Relaxed structures from a DFT study of N on O's site in amorphous In-Ga-Zn oxide (In:Ga:Zn = 1:4:1)

They can include metastable forms and reference structures, such as a clean host or a free molecule. Learned potentials proposed many of the starting structures, and made any amorphous part.

A periodic cell (Ga48In12NO101Zn12, charge -1), relaxed in r2SCAN:
174
Lattice="13.0809 0 0 0 13.0809 0 0 0 13.0809" pbc="T T T"
O 4.406 8.413 0.139
Ga 1.253 10.965 0.244
O 9.149 1.908 0.437
O 2.14 12.581 0.553
O 12.775 1.818 0.713
O 9.309 8.514 0.678
O 1.446 7.153 0.758
O 3.342 3.75 1.062
Ga 4.914 4.712 1.102
O 4.682 11.255 1.228
O 7.931 12.845 1.186
O 9.313 5.1 1.32
O 6.475 3.886 1.442
Zn 6.586 11.423 1.377
In 6.808 1.75 1.508
O 12.487 5.742 1.481
O 11.88 8.452 1.469
Ga 11.348 12.159 1.466
O 13.023 11.531 1.609
O 1.904 9.911 1.712
Ga 4.965 7.947 1.788
O 6.779 8.239 1.832
Ga 9.88 2.01 2.158
Ga 10.949 5.055 2.194
O 4.553 6.183 2.21
Ga 0.346 7.291 2.234
Ga 10.265 9.095 2.163
O 10.313 10.888 2.349
Ga 1.867 13.038 2.295
O 3.26 1.245 2.376
Ga 12.854 2.305 2.446
Ga 3.501 10.511 2.4
O 10.594 0.397 2.507
O 11.212 3.227 2.517
Zn 7.841 4.512 2.608
Ga 2.839 2.997 2.651
Zn 8.924 12.175 2.798
O 8.337 2.53 2.967
Zn 0.329 10.163 2.983
O 1.087 3.423 3.058
O 0.444 0.708 3.22
O 6.073 0.876 3.238
O 4.303 9.024 3.185
O 7.246 10.792 3.251
Ga 7.428 8.94 3.372
O 3.033 12.001 3.432
O 1.742 6.331 3.541
O 9.226 8.58 3.582
Ga 4.405 0.267 3.723
Ga 3.502 5.775 3.711
O 0.128 8.351 3.736
O 10.786 5.746 3.902
O 3.709 3.941 3.983
O 7.814 5.741 4.036
Zn 9.304 6.901 4.467
Zn 7.41 1.701 4.566
Zn 0.783 4.555 4.579
O 0.069 11.211 4.642
O 8.478 12.75 4.625
O 6.388 3.378 4.924
Ga 0.047 13.047 4.884
O 6.627 8.571 5.008
Ga 7.076 11.536 4.973
O 4.407 6.51 5.134
Ga 1.11 7.515 5.098
O 3.883 1.329 5.158
O 5.408 12.205 5.178
O 12.257 3.524 5.274
In 4.493 8.643 5.261
Ga 10.935 4.738 5.446
O 11.519 0.689 5.453
Ga 4.699 2.941 5.538
Ga 7.45 4.748 5.503
O 2.487 8.584 5.729
Ga 9.78 0.353 5.768
O 1.009 5.866 5.952
O 8.726 1.803 6.099
O 1.068 0.822 6.164
O 9.214 4.429 6.195
Ga 0.239 10.288 6.221
O 9.001 7.451 6.361
O 7.827 10.573 6.428
Ga 4.705 0.218 6.566
Ga 7.632 8.708 6.573
O 11.514 5.938 6.741
O 0.168 8.48 6.684
O 3.832 4.056 6.794
Ga 4.631 5.718 6.777
In 12.585 2.165 6.89
O 6.484 5.466 6.896
O 5.538 1.816 7.029
O 4.736 9.674 7.063
O 1.524 11.147 7.165
O 11.795 10.568 7.277
Ga 9.221 2.987 7.438
O 9.794 12.569 7.41
Ga 0.169 5.595 7.608
Ga 10.183 6.785 7.64
Zn 2.043 8.291 7.656
Ga 3.37 10.807 7.685
Ga 1.788 13.021 7.733
O 0.603 3.797 7.786
N 3.643 12.592 7.821
Ga 8.261 11.673 7.903
O 4.14 6.838 8.103
Ga 11.444 12.076 8.135
O 12.531 0.466 8.214
O 10.855 2.656 8.201
O 6.994 8.141 8.211
O 6.917 12.798 8.219
In 2.557 3.381 8.304
Zn 12.155 8.991 8.341
Ga 6.659 1.497 8.439
O 7.834 2.951 8.604
In 7.406 6.14 8.62
O 1.58 6.636 8.613
O 1.98 1.527 8.816
O 10.434 8.229 8.759
O 9.396 5.62 8.869
In 5.019 8.687 8.964
O 2.843 9.545 9.014
O 12.324 6.082 9.225
O 8.657 10.595 9.316
Ga 3.181 6.298 9.734
In 11.333 1.264 9.803
O 0.305 8.992 9.822
O 1.532 12.178 9.818
O 3.208 4.442 9.945
O 11.101 12.166 9.947
Ga 9.433 9.055 10.039
O 6.432 5.286 10.146
O 6.039 1.86 10.179
Ga 0.481 7.172 10.191
O 5.396 10.147 10.344
Zn 7.066 3.487 10.4
Ga 1.517 10.388 10.356
Ga 1.66 0.809 10.5
In 10.863 5.405 10.467
O 4.546 7.35 10.586
O 13.065 1.595 10.918
In 7.253 10.742 10.876
O 9.707 1.326 11.083
O 8 8.686 11.108
O 1.997 6.75 11.207
O 10.729 9.566 11.278
Ga 5.932 0.561 11.469
Ga 5.687 6.279 11.503
Ga 11.472 11.251 11.461
O 7.582 12.718 11.498
O 2.704 1.702 11.734
O 11.302 3.709 11.706
O 8.399 4.084 11.717
O 12.456 6.735 11.749
O 4.593 12.428 11.656
O 9.805 6.521 11.815
O 0.115 10.902 11.87
Ga 9.696 2.863 12.046
In 3.057 3.722 11.963
O 2.457 9.996 11.978
Ga 12.908 2.783 12.297
O 1.001 4.21 12.332
In 4.56 10.41 12.291
O 4.661 5.057 12.392
Ga 8.988 0.145 12.609
Zn 2.643 8.029 12.561
In 11.052 8.021 12.648
Ga 8.549 5.607 12.779
O 7.024 6.676 12.755
O 10.573 12.213 12.823
Ga 0.52 5.862 12.934
O 6.807 10.201 12.913
Zn 3.698 0.497 13.018
O 5.505 1.466 13.038
Ga 7.606 8.515 13.046

A periodic cell (Ga48In12NO101Zn12, charge -1), relaxed in HSE06:
174
Lattice="13.0809 0 0 0 13.0809 0 0 0 13.0809" pbc="T T T"
O 4.38 8.417 0.149
Ga 1.242 11.001 0.252
O 9.181 1.891 0.42
O 2.131 12.61 0.591
O 12.761 1.853 0.684
O 9.296 8.495 0.669
O 1.417 7.154 0.773
O 3.327 3.742 1.066
Ga 4.896 4.702 1.11
O 4.684 11.242 1.206
O 7.921 12.851 1.176
O 9.311 5.094 1.33
Zn 6.587 11.412 1.364
Ga 11.315 12.125 1.45
In 6.784 1.738 1.519
O 6.441 3.864 1.47
O 12.477 5.72 1.495
O 11.841 8.408 1.472
O 12.966 11.465 1.568
O 1.913 9.952 1.716
Ga 4.953 7.942 1.786
O 6.764 8.226 1.83
Ga 9.885 1.991 2.143
Ga 10.942 5.031 2.211
O 4.533 6.18 2.21
Ga 0.309 7.281 2.237
Ga 10.238 9.075 2.157
O 10.271 10.865 2.325
Ga 1.94 13.068 2.336
O 3.295 1.272 2.442
Ga 12.863 2.294 2.419
Ga 3.518 10.517 2.394
O 10.59 0.376 2.487
O 11.213 3.204 2.522
Zn 7.834 4.496 2.605
Ga 2.84 3.014 2.673
Zn 8.911 12.174 2.788
O 8.338 2.512 2.939
Zn 0.339 10.17 2.982
O 1.082 3.4 3.071
O 0.454 0.688 3.193
O 4.306 9.027 3.183
O 6.094 0.867 3.252
O 7.232 10.783 3.253
Ga 7.408 8.934 3.367
O 3.089 12.006 3.44
O 1.735 6.312 3.559
O 9.2 8.56 3.569
Ga 3.498 5.777 3.724
O 0.134 8.348 3.727
Ga 4.438 0.275 3.774
O 10.773 5.725 3.914
O 3.705 3.951 4.002
O 7.808 5.716 4.045
Zn 9.288 6.891 4.466
Zn 7.428 1.711 4.558
Zn 0.769 4.557 4.584
O 0.086 11.222 4.637
O 8.501 12.724 4.624
Ga 0.046 13.057 4.87
O 6.389 3.368 4.957
O 6.614 8.573 5.006
Ga 7.097 11.526 4.973
O 4.406 6.515 5.142
Ga 1.106 7.516 5.095
O 3.916 1.323 5.206
O 5.45 12.224 5.205
O 12.248 3.537 5.306
In 4.486 8.64 5.255
O 11.525 0.688 5.443
Ga 7.443 4.747 5.519
Ga 10.927 4.745 5.473
Ga 4.706 2.94 5.583
O 2.491 8.569 5.718
Ga 9.792 0.338 5.76
O 0.977 5.88 5.959
O 8.748 1.792 6.081
O 1.059 0.826 6.159
O 9.205 4.423 6.207
Ga 0.271 10.308 6.217
O 8.986 7.453 6.362
O 7.825 10.558 6.43
Ga 4.777 0.217 6.613
Ga 7.613 8.7 6.571
O 0.183 8.505 6.676
O 3.825 4.068 6.812
Ga 4.625 5.728 6.785
O 11.495 5.952 6.76
In 12.588 2.172 6.896
O 6.475 5.467 6.909
O 5.529 1.848 7.083
O 4.727 9.654 7.061
O 1.578 11.17 7.115
O 11.848 10.602 7.282
Ga 9.226 2.968 7.426
O 9.796 12.544 7.392
Ga 0.156 5.606 7.619
Ga 10.172 6.816 7.646
Zn 2.058 8.281 7.65
Ga 3.389 10.808 7.69
Ga 1.855 13.038 7.685
O 0.598 3.812 7.795
N 3.686 12.586 7.834
Ga 8.259 11.668 7.894
O 4.113 6.844 8.103
Ga 11.448 12.096 8.132
O 6.921 12.818 8.135
O 12.5 0.5 8.212
O 10.853 2.664 8.196
O 6.97 8.128 8.203
In 2.543 3.407 8.312
Zn 12.174 9.009 8.327
Ga 6.672 1.501 8.458
O 7.86 2.934 8.61
In 7.397 6.145 8.623
O 1.565 6.641 8.625
O 10.433 8.277 8.734
O 1.996 1.539 8.778
O 9.385 5.675 8.889
In 5.006 8.679 8.966
O 2.843 9.552 9.009
O 12.313 6.108 9.236
O 8.638 10.612 9.323
Ga 3.165 6.306 9.746
In 11.325 1.276 9.796
O 0.309 9.01 9.825
O 1.544 12.19 9.794
O 11.108 12.174 9.94
O 3.184 4.451 9.956
Ga 9.454 9.089 10.035
O 6.445 5.273 10.142
O 6.078 1.839 10.2
Ga 0.477 7.194 10.199
Zn 7.09 3.481 10.4
O 5.403 10.113 10.358
Ga 1.517 10.411 10.358
Ga 1.648 0.824 10.453
In 10.861 5.415 10.46
O 4.564 7.322 10.574
O 13.065 1.622 10.885
In 7.248 10.716 10.888
O 9.705 1.328 11.067
O 8.035 8.695 11.108
O 1.993 6.783 11.208
O 10.749 9.57 11.283
Ga 5.947 0.541 11.481
Ga 5.685 6.246 11.498
Ga 11.484 11.261 11.451
O 7.586 12.691 11.498
O 4.607 12.408 11.643
O 2.698 1.709 11.695
O 11.296 3.711 11.667
O 8.398 4.07 11.744
O 9.822 6.499 11.829
O 12.456 6.751 11.759
O 0.133 10.954 11.85
Ga 9.704 2.856 12.035
In 3.044 3.721 11.968
O 2.449 10.02 11.984
Ga 12.906 2.801 12.267
O 0.998 4.226 12.329
In 4.553 10.396 12.288
O 4.662 5.031 12.396
Ga 8.988 0.142 12.599
In 11.036 8.019 12.644
Zn 2.608 8.054 12.587
O 7.032 6.667 12.733
Ga 8.557 5.599 12.786
O 10.559 12.202 12.806
Ga 0.5 5.866 12.945
O 6.8 10.177 12.909
Zn 3.68 0.481 12.96
O 5.506 1.433 13.046
Ga 7.602 8.5 13.037
